Relaxed surfaces of Al3O3N (R-3m)

Miller indices refer to the conventional cell with roughly a = 5.7 Å, c = 14.1 Å. A slab's termination, or an adsorbate's site, needn't be the most stable one. Unless it was free, the lattice is the bulk crystal's, which may come from another functional.

A (02-21) slab (60 Al, 20 N and 60 O atoms), relaxed in r2SCAN:
140
Lattice="9.8516 0 0 3.2026 10.7678 0 0 0 25.9005" pbc="T T F"
O 9.549 4.352 7.411
O 10.362 7.272 7.425
Al 9.645 0.028 7.506
O 8.934 1.587 7.483
N 4.671 4.472 7.453
N 6.2 9.879 7.452
O 11.38 9.916 7.481
O 4.055 1.763 7.801
O 5.628 7.083 7.804
Al 6.267 4.034 8.014
Al 7.82 9.374 8.018
Al 9.526 5.926 8.083
Al 2.633 0.752 8.209
Al 3.315 3.461 8.192
Al 4.095 6.069 8.201
Al 4.996 8.698 8.223
Al 7.405 0.72 8.251
Al 9.871 2.956 8.341
Al 11.423 8.256 8.34
N 1.745 2.38 8.642
N 3.343 7.83 8.629
O 8.987 10.621 8.645
O 6.563 2.345 8.669
O 2.585 5.092 8.814
O 7.35 5.199 8.788
O 8.052 7.828 8.81
O 4.085 10.509 8.794
Al 4.927 1.51 9.326
Al 6.562 6.804 9.296
N 9.721 5.904 9.923
O 3.337 0.534 9.965
N 8.078 0.52 9.955
O 4.096 3.095 9.986
O 9.015 3.154 10.038
O 4.924 5.955 9.991
O 5.657 8.52 9.984
O 10.612 8.583 10.041
Al 11.447 5.392 10.229
Al 9.779 0.014 10.355
Al 2.459 2.206 10.537
Al 8.203 4.887 10.487
Al 8.987 7.586 10.48
Al 7.426 2.202 10.582
Al 4.07 7.578 10.551
Al 9.814 10.253 10.597
Al 4.994 4.392 10.906
Al 6.594 9.748 10.931
O 5.79 1.209 11.019
O 7.395 6.592 11.052
O 0.855 1.303 11.192
O 1.604 3.813 11.176
N 6.718 3.854 11.154
O 2.46 6.701 11.184
O 3.195 9.206 11.205
N 8.323 9.258 11.173
Al 9.858 2.948 11.732
Al 11.444 8.291 11.736
N 3.136 1.992 12.33
O 8.256 2.009 12.32
O 9.011 4.564 12.307
N 4.741 7.386 12.348
O 9.852 7.405 12.313
O 10.616 9.956 12.33
O 4.088 4.647 12.457
O 5.683 10.031 12.469
Al 4.852 1.488 12.596
Al 6.461 6.868 12.621
Al 2.467 3.671 12.932
Al 7.395 3.694 12.943
Al 1.662 0.971 12.95
Al 3.264 6.355 12.95
Al 4.06 9.039 12.968
Al 8.984 9.015 12.957
Al 8.324 0.453 13.305
Al 9.918 5.842 13.279
O 0.844 2.678 13.432
O 2.439 8.063 13.443
O 5.763 2.753 13.571
N 1.786 5.324 13.553
O 6.527 5.304 13.587
O 7.367 8.145 13.594
N 3.392 10.717 13.571
O 8.123 10.7 13.58
Al 4.935 4.418 14.165
Al 6.521 9.761 14.169
O 2.469 0.638 14.709
O 3.332 3.504 14.696
N 8.056 3.451 14.728
O 4.067 6.008 14.717
O 4.923 8.896 14.725
N 9.661 8.855 14.747
O 8.984 6.117 14.849
O 7.386 0.733 14.882
Al 9.784 2.961 14.969
Al 11.385 8.317 14.995
Al 6.565 2.456 15.304
Al 2.457 5.131 15.349
Al 8.952 10.507 15.318
Al 7.392 5.123 15.421
Al 8.176 7.823 15.414
Al 4.068 10.503 15.363
Al 3.398 1.928 15.545
Al 4.932 7.317 15.672
N 5.098 1.422 15.946
O 9.839 1.407 15.936
O 5.767 4.126 15.86
O 10.722 4.189 15.917
O 11.454 6.754 15.91
O 7.363 9.555 15.862
O 12.282 9.614 15.914
N 6.658 6.806 15.977
Al 8.249 0.431 16.574
Al 9.817 5.905 16.605
O 2.443 2.2 17.106
O 8.326 4.881 17.09
O 9.029 7.51 17.112
O 3.943 7.617 17.087
O 9.816 10.364 17.232
O 7.392 2.088 17.255
N 3.184 4.879 17.272
N 4.782 10.33 17.259
Al 5.771 1.221 17.649
Al 4.956 4.453 17.56
Al 6.507 9.753 17.56
Al 0.692 1.189 17.692
Al 1.531 4.011 17.677
Al 2.432 6.641 17.699
Al 3.212 9.248 17.709
Al 6.853 6.783 17.817
Al 8.558 3.335 17.882
Al 10.112 8.675 17.887
O 9.121 0.178 18.1
O 10.751 5.626 18.096
O 4.243 0.354 18.418
Al 3.531 1.913 18.394
O 4.998 2.793 18.42
N 10.179 2.83 18.449
N 11.708 8.237 18.448
O 6.017 5.438 18.475
O 6.83 8.358 18.489

A (11-23) slab (60 Al, 20 N and 60 O atoms), relaxed in r2SCAN:
140
Lattice="9.7289 0 0 -3.243 10.8669 0 0 0 25.9411" pbc="T T F"
Al 6.818 3.357 7.288
N 8.318 2.502 7.387
N -2.18 7.817 7.384
O 7.304 4.968 7.498
O 3.383 2.478 7.58
O 1.562 7.896 7.601
O 5.68 10.393 7.564
O 2.603 5.25 7.695
O 0.983 10.638 7.734
Al -0.325 7.423 7.925
Al -2.625 9.524 8.038
Al 1.816 1.887 8.167
Al -0.8 4.137 8.179
Al 6.665 6.481 8.231
Al 3.013 6.933 8.2
Al 8.197 0.888 8.277
Al 4.738 1.371 8.278
Al 3.929 4.183 8.268
Al 2.274 9.471 8.294
O 5.568 3.108 8.511
O 4.877 5.881 8.533
O 3.838 8.498 8.649
O 6.409 0.512 8.653
N -0.042 5.729 8.735
N 1.621 0.225 8.76
O 0.797 3.209 8.808
O -0.64 8.647 9.148
Al 1.605 4.939 9.303
Al 0.01 10.283 9.387
O 8.185 3.858 9.939
N 3.232 4.039 9.949
O 6.547 9.255 9.926
O 4.069 1.192 9.977
O 8.981 1.224 10.001
O 2.421 6.564 9.961
O 7.349 6.621 10.029
N 1.644 9.515 10.028
Al 4.797 8.73 10.199
Al 6.508 3.323 10.361
Al 0.776 0.135 10.527
Al -0.821 5.631 10.55
Al 5.706 0.192 10.594
Al -0.007 2.885 10.57
Al 4.026 5.639 10.576
Al -1.633 8.337 10.589
Al 3.24 2.507 10.92
Al 1.579 7.927 10.867
O 1.534 1.918 11.129
O 0.741 4.581 11.066
N 6.48 1.77 11.248
O 5.615 4.641 11.204
N 4.845 7.192 11.199
O -0.08 7.286 11.231
O -0.895 10.067 11.161
O 4.026 10.096 11.211
Al 8.119 0.897 11.735
Al 6.484 6.347 11.709
N -0.002 0.062 12.268
O -0.767 2.608 12.287
N 8.092 5.474 12.293
O 7.329 8.014 12.297
O 3.324 5.346 12.38
O 1.718 10.801 12.418
O 4.116 2.683 12.487
O 2.473 8.106 12.461
Al 1.602 4.776 12.699
Al 0.002 10.209 12.741
Al 4.045 7.086 12.938
Al 0.815 1.642 12.96
Al 5.684 1.624 13.003
Al 4.864 4.355 12.971
Al -0.815 7.068 12.981
Al 3.243 9.789 12.971
Al 8.127 3.934 13.242
Al 6.484 9.368 13.2
O 7.256 0.604 13.48
O 5.613 6.027 13.454
O 4.768 8.776 13.523
O 2.4 0.696 13.644
N 1.637 3.236 13.648
O 6.405 3.364 13.562
O 0.767 6.102 13.654
N 0.002 8.648 13.673
Al 3.245 2.363 14.232
Al 1.61 7.813 14.206
O 0.08 1.424 14.71
N 4.884 1.518 14.742
O 4.114 4.069 14.738
N 3.248 6.94 14.693
O 2.46 9.481 14.73
O -1.534 6.792 14.812
O -2.348 9.511 14.78
O -0.741 4.129 14.875
Al 6.489 6.203 15.021
Al 8.15 0.783 15.074
Al 4.023 8.519 15.348
Al 1.633 0.373 15.352
Al 0.821 3.079 15.391
Al 5.703 3.071 15.365
Al 0.007 5.825 15.371
Al -0.776 8.575 15.415
Al 3.221 5.388 15.58
Al 1.689 10.847 15.742
O 2.38 2.089 15.912
O 0.748 7.486 15.94
N 4.842 10.062 15.914
O 7.308 2.146 15.98
N 6.497 4.671 15.992
O 1.544 4.853 16.002
O 5.66 7.518 15.964
O -0.061 10.322 16.015
Al 8.124 3.771 16.638
Al 6.476 9.294 16.554
O 0.64 0.063 16.793
O -0.797 5.501 17.133
N 0.042 2.982 17.206
N -1.621 8.485 17.181
O 5.891 0.212 17.292
O 3.32 8.198 17.288
O 4.852 2.829 17.408
O 4.161 5.602 17.43
Al 4.212 10.106 17.648
Al 6.716 1.777 17.741
Al 3.064 2.229 17.71
Al 5.8 4.528 17.673
Al 4.991 7.339 17.664
Al 1.532 7.822 17.664
Al 0.8 4.573 17.763
Al -1.816 6.823 17.774
Al -0.617 10.053 17.903
Al 0.325 1.287 18.016
O 7.126 3.46 18.246
O 5.503 8.939 18.207
O 8.167 0.814 18.34
O 2.425 3.742 18.443
O 6.346 6.232 18.362
O 0.806 9.184 18.377
N 2.18 0.893 18.557
N 1.411 6.208 18.554
Al 2.911 5.353 18.653
